Relaxed point defects in TaSeAg3Te3 (R3m)

Each is one defect in a periodic cell, named by the atoms that it adds and removes. Nearby atoms may have rearranged, and its site needn't be the most stable one. Unless it was free, the lattice is the bulk crystal's, which may come from another functional.

One interstitial H atom (Ag18HSe6Ta6Te18, charge +1), loosely relaxed in r2SCAN:
49
Lattice="0 -10.2592 -3.8108 0 0 11.4324 -13.3271 -2.5648 -3.8108" pbc="T T T"
Ag -11.088 -11.555 -5.7
Te -11.114 -9.006 -4.658
Te -6.671 -8.993 -4.672
Ta -8.882 -10.276 -3.794
Ag -11.112 -8.953 -1.884
Ag -6.636 -8.956 -1.896
Ag -2.234 -8.982 -1.906
Ag -4.423 -5.16 -1.866
Ag -6.672 -1.286 -1.893
Se -8.873 -10.259 -1.356
Se -4.433 -2.57 -1.338
Te -13.301 -10.259 -0.855
Te -4.441 -10.262 -0.877
Te -2.218 -6.449 -0.853
Te -8.878 -2.567 -0.863
Te -11.128 -6.416 -0.832
Te -6.638 -6.424 -0.818
Te -0.028 -2.581 -0.849
Ta -4.417 -7.728 0.026
Ta 0 -0.024 0.03
Ag -13.296 -10.318 1.911
Ag -4.463 -10.339 1.888
Ag -6.542 -6.365 1.946
Ag -2.173 -6.429 1.91
Ag -11.199 -6.347 1.933
Ag -8.879 -2.572 1.897
Ag -0.021 -2.604 1.925
Se -4.393 -7.749 2.474
Se 0 -0.018 2.47
Te -8.884 -7.691 2.663
Te -11.095 -11.592 2.963
Te -2.215 -3.893 2.959
Te -11.086 -3.821 2.976
Te -6.679 -3.837 2.972
Ta -0.01 -5.155 3.84
Ta -8.888 -5.098 3.786
H -8.968 -8.7 4.139
Ag -8.904 -7.741 5.733
Ag -11.158 -3.884 5.742
Ag -6.619 -3.887 5.742
Ag -2.254 -3.854 5.724
Se -8.889 -5.196 6.198
Se -0.024 -5.162 6.286
Te -2.194 -8.991 6.763
Te -4.431 -5.151 6.792
Te -6.67 -1.336 6.769
Te -2.243 -1.314 6.759
Ta -4.441 -2.592 7.655
Ag -2.202 -1.266 9.526

One interstitial H atom (Ag18HSe6Ta6Te18, charge -1), loosely relaxed in r2SCAN:
49
Lattice="0 -10.2592 -3.8108 0 0 11.4324 -13.3271 -2.5648 -3.8108" pbc="T T T"
Ag -11.119 -11.488 -5.728
Te -11.102 -8.957 -4.678
Te -6.655 -8.981 -4.677
Ta -8.888 -10.25 -3.807
Ta -13.176 -2.657 -3.731
H -11.722 -3.504 -3.188
Ag -2.205 -8.975 -2.041
Ag -11.155 -8.983 -1.907
Ag -6.642 -8.97 -1.902
Ag -4.433 -5.141 -1.915
Se -8.89 -10.259 -1.361
Se -4.418 -2.545 -1.366
Se -0.042 -10.233 -1.272
Te -4.413 -10.241 -0.903
Te -11.124 -6.43 -0.876
Te -6.659 -6.41 -0.884
Te -2.223 -6.439 -0.895
Te -0.022 -2.636 -0.918
Te -8.895 -2.533 -0.898
Ta -4.44 -7.698 -0.005
Ag -4.431 -10.294 1.875
Ag -11.102 -6.412 1.894
Ag -6.677 -6.397 1.89
Ag -2.198 -6.401 1.88
Ag -8.875 -2.592 1.874
Ag -0.025 -2.591 1.893
Se -4.438 -7.699 2.443
Te -11.05 -11.484 2.902
Te -6.66 -11.536 2.935
Te -8.884 -7.684 2.927
Te -11.104 -3.852 2.904
Te -6.662 -3.851 2.937
Te -2.235 -3.859 2.937
Te -0.023 -7.698 2.963
Ta -8.888 -5.126 3.803
Ta -0.014 -5.142 3.823
Ag -6.669 -11.529 5.712
Ag -8.869 -7.71 5.708
Ag -11.168 -3.809 5.658
Ag -6.645 -3.835 5.717
Ag -2.233 -3.812 5.708
Ag -0.018 -7.793 5.776
Se -8.905 -5.111 6.241
Se -0.014 -5.146 6.262
Te -2.336 -8.911 6.668
Te -4.432 -5.12 6.74
Te -2.221 -1.275 6.777
Ta -4.439 -2.557 7.627
Ag -2.136 -1.205 9.584

One interstitial H atom (Ag18HSe6Ta6Te18, atomic moments summing to 0.7 μB), loosely relaxed in r2SCAN:
49
Lattice="0 -10.2592 -3.8108 0 0 11.4324 -13.3271 -2.5648 -3.8108" pbc="T T T"
Ag -11.105 -11.506 -5.718
Te -11.091 -8.969 -4.676
Te -6.673 -8.985 -4.682
Ta -8.885 -10.256 -3.809
Ta -13.236 -2.621 -3.745
H -11.708 -3.517 -3.312
Ag -2.229 -8.966 -1.974
Ag -11.125 -8.97 -1.912
Ag -6.639 -8.967 -1.911
Ag -4.435 -5.151 -1.921
Se -8.881 -10.261 -1.369
Se -4.436 -2.562 -1.367
Se -0.039 -10.232 -1.295
Te -13.325 -10.249 -0.863
Te -4.429 -10.241 -0.882
Te -11.115 -6.425 -0.874
Te -6.645 -6.42 -0.875
Te -2.23 -6.432 -0.878
Te -0.058 -2.591 -0.906
Te -8.891 -2.541 -0.887
Ta -13.322 -7.7 0.005
Ta -4.437 -7.698 0.001
Ag -4.431 -10.284 1.887
Ag -11.087 -6.398 1.893
Ag -6.677 -6.396 1.893
Ag -2.194 -6.402 1.89
Ag -8.883 -2.592 1.885
Ag 0 -2.582 1.903
Se -13.323 -7.699 2.444
Se -4.436 -7.694 2.442
Te -11.108 -11.487 2.915
Te -8.882 -7.674 2.932
Te -11.097 -3.853 2.928
Te -6.678 -3.854 2.941
Te -2.204 -3.861 2.94
Ta -8.889 -5.126 3.812
Ag -6.679 -11.527 5.704
Ag -8.88 -7.715 5.702
Ag -0.04 -7.743 5.732
Ag -11.146 -3.825 5.687
Ag -6.645 -3.836 5.713
Ag -2.234 -3.831 5.707
Se -8.897 -5.121 6.251
Te -2.263 -8.952 6.719
Te -4.438 -5.116 6.742
Te -6.642 -1.29 6.747
Te -2.224 -1.293 6.76
Ta -4.436 -2.568 7.626
Ag -2.205 -1.218 9.541
